Relaxed structures from a DFT study of these cases:
- the reaction La* + 3 F* + Hacac(g) → La vacancy + LaF2(acac)(g) + HF(g) at a top La atom (originally bonded to 9 F) on LaF3(0001)
- the reaction La* + 3 F* → La vacancy + LaF3(g) at a top La atom (originally bonded to 9 F) on LaF3(0001)
- the reaction La(acac)* + 2 F* → La vacancy + LaF2(acac)(g) at a top La atom (originally bonded to 9 F) on LaF3(0001)
- the reaction La* + F* + Hacac(g) → La(acac)* + HF(g) at a top La atom (originally bonded to 9 F) on LaF3(0001)
- the etch reaction LaF3(s) + Hacac(g) → LaF2(acac)(g) + HF(g) of bulk LaF3 (P-3c1)
- the reaction La* + F* + Sn(acac)2(g) → La(acac)* + SnF(acac)(g) at a top La atom (originally bonded to 9 F) on LaF3(0001)
- a top La atom (originally bonded to 9 F) carrying 1 acac (the surface has 1 F fewer) on LaF3(0001)
- the reaction La* + 3 F* + Sn(acac)2(g) → La vacancy + LaF2(acac)(g) + SnF(acac)(g) at a top La atom (originally bonded to 9 F) on LaF3(0001)

They can include metastable forms and reference structures, such as a clean host or a free molecule. Learned potentials proposed many of the starting structures, and made any amorphous part.

A slab (C5F80H7La27O2), relaxed in r2SCAN+rVV10 with the first 24 atoms held:
121
Lattice="12.3864 0 0 6.1932 10.727 0 0 0 30" pbc="T T F"
F 9.851 0.834 6.003
F 6.738 0.966 6.004
F 1.99 1.778 6.003
F 3.66 4.408 6.004
F 12.938 4.535 6
F 8.18 5.353 6.004
F 9.845 7.982 6
F 6.738 8.114 6.003
F 14.376 8.937 6
F 10.323 3.577 6.57
F 16.513 7.152 6.57
F 10.322 10.725 6.57
F 0 0 7.025
F 6.193 3.575 7.03
F 12.386 7.151 7.018
La 8.314 2.275 7.205
La 4.007 2.389 7.205
La 12.455 2.486 7.204
La 14.505 5.848 7.205
La 10.198 5.968 7.205
La 6.259 6.062 7.205
La 8.312 9.424 7.204
La 16.392 9.543 7.204
La 12.455 9.638 7.205
F 8.258 0 8.004
F 2.065 3.575 8.007
F 8.255 7.151 8.012
F 2.269 0.899 8.406
F 5.837 1.157 8.433
F 10.473 1.521 8.412
F 8.469 4.47 8.419
F 12.027 4.732 8.412
F 4.276 5.101 8.406
F 14.657 8.049 8.417
F 5.835 8.31 8.411
F 10.476 8.668 8.412
F 8.119 2.119 9.613
F 12.671 2.384 9.602
F 3.975 2.641 9.599
F 14.308 5.706 9.603
F 6.475 5.95 9.601
F 10.182 6.206 9.61
F 8.116 9.293 9.61
F 12.685 9.536 9.613
F 16.364 9.788 9.605
F 4.137 0.004 10.361
F 10.316 3.572 10.393
F 16.516 7.157 10.375
La 2.107 1.21 10.822
La 10.288 1.213 10.837
La 12.383 4.718 10.84
La 4.093 4.798 10.816
La 8.296 4.787 10.84
La 6.194 8.295 10.83
La 10.299 8.378 10.85
La 6.201 1.126 10.873
F 6.188 3.564 10.881
F 12.392 7.149 10.883
La 14.489 8.366 10.852
F 6.198 10.722 10.872
F 2.074 3.574 11.281
F 8.26 7.152 11.281
F 14.458 10.724 11.332
F 4.235 2.088 12.047
F 5.93 5.984 12.047
F 12.113 2.414 12.053
F 8.399 2.587 12.067
F 10.437 5.693 12.071
F 14.632 6.183 12.053
F 16.628 9.281 12.055
F 12.098 9.59 12.074
F 8.465 9.792 12.074
F 3.98 4.473 13.246
F 6.536 8.359 13.242
F 10.194 0.923 13.263
F 1.908 1.499 13.259
F 12.752 4.743 13.255
F 8.083 5.021 13.269
F 10.131 8.038 13.252
F 14.288 8.604 13.291
F 6.451 1.233 13.398
F 4.156 7.143 13.625
F 10.329 3.591 13.651
F 10.348 10.72 13.779
La 4.054 2.294 14.42
La 8.4 2.42 14.461
La 12.313 2.489 14.46
La 10.271 5.862 14.478
La 14.588 5.989 14.453
La 6.119 6.051 14.45
La 16.487 9.421 14.453
La 8.371 9.546 14.477
La 12.333 9.576 14.597
F 12.388 0.01 14.707
F 12.395 7.109 14.659
F 6.192 3.579 14.755
F 8.3 0.034 15.029
F 8.228 7.123 15.048
F 2.075 3.589 15.075
F 2.52 0.87 15.689
F 10.397 1.822 15.687
F 8.756 4.417 15.696
F 11.837 4.524 15.674
F 4.204 5.351 15.673
F 15.07 7.94 15.672
F 5.681 8.104 15.659
F 10.277 8.826 15.678
O 5.54 0.972 15.99
O 12.82 9.264 16.92
H 5.139 3.326 17.091
C 5.47 1.203 17.262
H 3.689 2.354 17.423
C 4.756 2.468 17.652
C 12.736 9.823 18.038
C 5.981 0.379 18.249
H 4.839 2.685 18.714
H 14.23 8.654 18.988
C 13.239 9.045 19.221
H 5.905 0.727 19.269
H 12.585 8.182 19.373
H 13.272 9.633 20.136

A slab (C5F80H7La27O2), relaxed in r2SCAN+rVV10 with the first 24 atoms held:
121
Lattice="12.3864 0 0 6.1932 10.727 0 0 0 30" pbc="T T F"
F 9.851 0.834 6.003
F 6.738 0.966 6.004
F 1.99 1.778 6.003
F 3.66 4.408 6.004
F 12.938 4.535 6
F 8.18 5.353 6.004
F 9.845 7.982 6
F 6.738 8.114 6.003
F 14.376 8.937 6
F 10.323 3.577 6.57
F 16.513 7.152 6.57
F 10.322 10.725 6.57
F 0 0 7.025
F 6.193 3.575 7.03
F 12.386 7.151 7.018
La 8.314 2.275 7.205
La 4.007 2.389 7.205
La 12.455 2.486 7.204
La 14.505 5.848 7.205
La 10.198 5.968 7.205
La 6.259 6.062 7.205
La 8.312 9.424 7.204
La 16.392 9.543 7.204
La 12.455 9.638 7.205
F 8.257 0 8.02
F 2.066 3.577 8.014
F 8.257 7.149 8.015
F 2.278 0.906 8.43
F 5.832 1.146 8.416
F 10.466 1.525 8.415
F 8.483 4.479 8.415
F 12.03 4.725 8.408
F 4.268 5.105 8.42
F 14.663 8.058 8.407
F 5.833 8.298 8.403
F 10.464 8.668 8.401
F 8.093 2.156 9.607
F 12.677 2.373 9.61
F 4.006 2.65 9.61
F 14.282 5.732 9.605
F 6.479 5.936 9.601
F 10.213 6.214 9.603
F 8.097 9.289 9.598
F 12.656 9.499 9.613
F 16.403 9.789 9.599
F 4.12 0.008 10.345
F 10.327 3.57 10.376
F 4.127 7.149 10.358
La 10.288 1.217 10.838
La 12.376 4.73 10.836
La 8.304 4.783 10.843
La 6.181 8.298 10.815
La 10.292 8.379 10.821
La 14.495 8.358 10.829
F 0.012 0.001 10.941
La 2.117 1.228 10.873
La 6.167 1.158 10.853
La 4.098 4.794 10.853
F 6.194 3.582 10.954
F 12.388 7.158 10.963
F 8.25 -0.001 11.275
F 14.45 3.588 11.314
F 8.258 7.159 11.274
F 5.915 6.037 12.047
F 16.594 9.279 12.043
F 8.487 9.758 12.044
F 4.192 2.096 12.069
F 12.145 2.439 12.061
F 8.46 2.592 12.063
F 10.396 5.685 12.051
F 14.655 6.163 12.053
F 12.057 9.633 12.074
F 6.503 8.396 13.239
F 14.231 8.58 13.241
F 10.239 0.912 13.261
F 6.509 1.247 13.266
F 4.054 4.499 13.297
F 12.66 4.844 13.26
F 8.068 5.03 13.263
F 10.188 8.052 13.259
F 1.878 1.362 13.386
F 10.316 3.57 13.649
F 16.509 7.184 13.628
F 4.114 0.02 13.781
La 6.086 6.052 14.45
La 16.484 9.429 14.448
La 8.366 9.513 14.418
La 8.37 2.41 14.471
La 12.285 2.475 14.457
La 10.29 5.836 14.459
La 14.561 6.01 14.452
La 12.305 9.615 14.478
La 4.139 2.307 14.592
F 6.234 3.606 14.753
F 12.379 7.147 14.786
F 6.193 10.722 14.797
F 14.411 3.595 14.968
F 8.243 7.14 15.023
F 14.481 10.722 14.984
F 5.777 0.871 15.698
F 10.364 1.788 15.689
F 8.787 4.419 15.684
F 11.822 4.492 15.686
F 4.147 5.527 15.68
F 14.929 8.043 15.661
F 5.667 8.108 15.667
F 10.348 8.895 15.692
O 2.577 0.743 15.982
O 4.125 2.911 16.906
H 6.938 9.932 17.069
C 2.396 0.578 17.252
H 8.507 9.191 17.451
C 7.858 10.053 17.649
C 3.662 2.577 18.021
C 2.834 1.449 18.235
H 7.604 10.035 18.706
H 3.904 4.475 18.937
C 4.057 3.427 19.196
H 2.556 1.221 19.254
H 5.127 3.297 19.376
H 3.511 3.179 20.104

A slab (C5F80H7La27O2), relaxed in r2SCAN+rVV10 with the first 24 atoms held:
121
Lattice="12.3864 0 0 6.1932 10.727 0 0 0 30" pbc="T T F"
F 9.851 0.834 6.003
F 6.738 0.966 6.004
F 1.99 1.778 6.003
F 3.66 4.408 6.004
F 12.938 4.535 6
F 8.18 5.353 6.004
F 9.845 7.982 6
F 6.738 8.114 6.003
F 14.376 8.937 6
F 10.323 3.577 6.57
F 16.513 7.152 6.57
F 10.322 10.725 6.57
F 0 0 7.025
F 6.193 3.575 7.03
F 12.386 7.151 7.018
La 8.314 2.275 7.205
La 4.007 2.389 7.205
La 12.455 2.486 7.204
La 14.505 5.848 7.205
La 10.198 5.968 7.205
La 6.259 6.062 7.205
La 8.312 9.424 7.204
La 16.392 9.543 7.204
La 12.455 9.638 7.205
F 14.448 3.585 8.004
F 8.267 7.15 8.004
F 14.446 10.72 8.008
F 2.25 0.897 8.407
F 5.826 1.153 8.426
F 10.487 1.495 8.398
F 8.472 4.476 8.417
F 12.025 4.733 8.407
F 4.277 5.092 8.445
F 14.664 8.046 8.408
F 5.845 8.333 8.396
F 10.467 8.681 8.415
F 8.17 2.09 9.593
F 12.662 2.424 9.608
F 3.905 2.606 9.606
F 14.28 5.75 9.625
F 6.501 6.043 9.592
F 10.226 6.211 9.614
F 8.15 9.286 9.61
F 12.645 9.489 9.616
F 16.357 9.745 9.612
F 10.296 3.558 10.401
F 4.155 7.124 10.422
F 4.121 0.043 10.453
F 6.202 3.588 10.544
F 12.378 0.003 10.726
La 2.079 1.235 10.838
La 10.271 1.197 10.809
La 12.35 4.723 10.833
La 8.277 4.804 10.827
La 6.21 8.308 10.808
La 14.503 8.337 10.831
La 10.293 8.394 10.847
La 6.205 1.18 10.852
La 4.097 4.745 10.869
F 12.389 7.147 10.989
F 8.289 7.156 11.24
F 14.43 10.689 11.226
F 14.427 3.618 11.28
F 4.395 2.344 12.078
F 12.089 2.368 12.073
F 8.256 2.666 12.055
F 10.417 5.644 12.072
F 5.948 5.82 12.052
F 14.697 6.193 12.1
F 16.673 9.251 12.088
F 12.05 9.586 12.088
F 8.375 9.804 12.087
F 9.838 0.848 13.143
F 2.026 1.767 13.176
F 6.706 8.076 13.162
F 6.542 1.104 13.264
F 12.673 4.836 13.292
F 8.153 5.087 13.282
F 10.15 8.037 13.308
F 14.258 8.581 13.292
F 4 4.622 13.49
F 10.325 3.435 13.712
F 4.003 0.05 13.76
F 4.219 7.225 13.813
F 18.555 10.726 13.946
La 6.2 6.041 14.438
La 8.338 2.316 14.459
La 12.436 2.422 14.479
La 10.303 5.738 14.466
La 14.563 6.085 14.462
La 8.253 9.466 14.493
La 12.206 9.628 14.475
La 16.451 9.567 14.477
La 4.052 2.322 14.574
F 6.23 3.577 14.586
F 12.358 7.138 14.82
F 14.414 3.745 15.085
F 14.374 10.686 15.133
F 8.301 7.047 15.162
F 10.539 1.315 15.539
F 1.949 0.915 15.564
F 5.994 8.542 15.553
F 5.678 0.92 15.663
F 8.76 4.286 15.693
F 11.766 4.388 15.732
F 14.962 8.033 15.735
F 10.276 9.035 15.74
O 4.419 5.689 16.125
O 4.003 2.965 16.841
C 4.153 5.837 17.382
H 16.159 7.909 17.622
H 5.47 7.484 17.692
C 3.454 3.485 17.842
C 4.475 7.163 18.003
H 2.034 1.952 18.172
C 3.557 4.856 18.167
C 2.717 2.561 18.769
H 4.414 7.13 19.089
H 3.431 1.871 19.224
H 3.233 5.151 19.156
H 2.17 3.086 19.549

A slab (C5F80H7La27O2), relaxed in r2SCAN+rVV10 with the first 24 atoms held:
121
Lattice="12.3864 0 0 6.1932 10.727 0 0 0 30" pbc="T T F"
F 9.851 0.834 6.003
F 6.738 0.966 6.004
F 1.99 1.778 6.003
F 3.66 4.408 6.004
F 12.938 4.535 6
F 8.18 5.353 6.004
F 9.845 7.982 6
F 6.738 8.114 6.003
F 14.376 8.937 6
F 10.323 3.577 6.57
F 16.513 7.152 6.57
F 10.322 10.725 6.57
F 0 0 7.025
F 6.193 3.575 7.03
F 12.386 7.151 7.018
La 8.314 2.275 7.205
La 4.007 2.389 7.205
La 12.455 2.486 7.204
La 14.505 5.848 7.205
La 10.198 5.968 7.205
La 6.259 6.062 7.205
La 8.312 9.424 7.204
La 16.392 9.543 7.204
La 12.455 9.638 7.205
F 14.447 3.581 8
F 8.262 7.152 8.008
F 14.449 10.721 8.008
F 2.249 0.895 8.429
F 5.846 1.173 8.431
F 10.487 1.506 8.411
F 8.472 4.472 8.412
F 12.024 4.723 8.423
F 4.277 5.091 8.395
F 14.655 8.046 8.408
F 5.849 8.33 8.399
F 10.468 8.664 8.406
F 8.175 2.111 9.604
F 12.665 2.405 9.631
F 3.913 2.618 9.599
F 14.305 5.71 9.611
F 6.48 6.011 9.585
F 10.203 6.192 9.605
F 8.147 9.29 9.635
F 12.649 9.51 9.605
F 16.368 9.762 9.608
F 4.14 0.031 10.382
F 4.135 7.136 10.359
F 10.308 3.55 10.465
F 6.176 3.587 10.599
La 6.208 1.181 10.85
La 10.302 1.188 10.833
La 4.083 4.775 10.798
La 8.276 4.795 10.82
La 6.193 8.284 10.813
La 10.293 8.385 10.824
La 14.499 8.352 10.819
F 6.21 10.703 10.77
La 2.105 1.217 10.884
La 12.379 4.713 10.858
F 12.391 7.159 10.899
F 8.294 7.161 11.197
F 14.424 10.701 11.221
F 14.434 3.577 11.302
F 5.927 5.896 12.039
F 4.322 2.172 12.06
F 12.128 2.341 12.114
F 8.201 2.661 12.069
F 10.495 5.684 12.067
F 14.62 6.234 12.062
F 16.623 9.209 12.073
F 12.058 9.619 12.066
F 8.554 9.841 12.151
F 9.745 0.814 13.141
F 6.805 8.134 13.144
F 3.783 4.53 13.172
F 8.244 5.286 13.195
F 12.698 4.796 13.341
F 10.328 8.066 13.327
F 14.244 8.558 13.314
F 6.434 1.082 13.411
F 2.048 1.587 13.395
F 10.294 3.44 13.727
F 18.436 10.665 13.725
F 4.269 7.181 13.773
F 6.28 3.716 14.004
F 4.088 0.149 14.064
La 14.65 5.998 14.447
La 6.314 6.11 14.429
La 12.189 9.482 14.419
La 8.299 2.307 14.464
La 12.395 2.356 14.543
La 4.221 2.545 14.493
La 10.326 5.749 14.456
La 16.42 9.535 14.48
La 8.196 9.612 14.549
F 12.42 7.085 14.864
F 14.468 3.654 15.142
F 8.387 7.178 15.154
F 14.248 10.588 15.174
F 10.424 1.257 15.531
F 5.969 8.487 15.517
F 8.553 4.417 15.597
F 4.43 5.104 15.556
F 1.088 0.619 15.825
F 11.678 4.327 15.773
F 15.117 7.899 15.753
F 10.344 9.039 15.806
O 6.283 2.004 16.036
O 3.658 1.425 16.534
C 6.441 1.593 17.249
H 8.536 1.145 17.276
C 4.092 0.904 17.593
H 8.126 2.806 17.718
C 7.817 1.761 17.825
C 5.437 1.015 18.012
H 9.403 9.794 18.119
H 2.11 0.449 18.235
C 3.127 0.115 18.427
H 7.867 1.482 18.875
H 5.699 0.636 18.99
H 3.365 0.167 19.489

A molecule (C5F2H7LaO2), relaxed in r2SCAN+rVV10:
17
C5F2H7LaO2
La -1.933 2.167 -0.369
F -3.52 1.999 -1.764
F -1.788 3.964 0.745
O -1.494 0.189 0.87
C -0.565 -0.681 0.913
C -0.752 -1.793 1.902
C 0.586 -0.658 0.112
C 0.889 0.315 -0.852
C 2.165 0.207 -1.631
O 0.148 1.314 -1.128
H -0.855 -1.365 2.901
H -1.688 -2.31 1.683
H 0.068 -2.507 1.896
H 1.299 -1.457 0.249
H 1.929 0.171 -2.697
H 2.756 1.11 -1.471
H 2.754 -0.666 -1.36
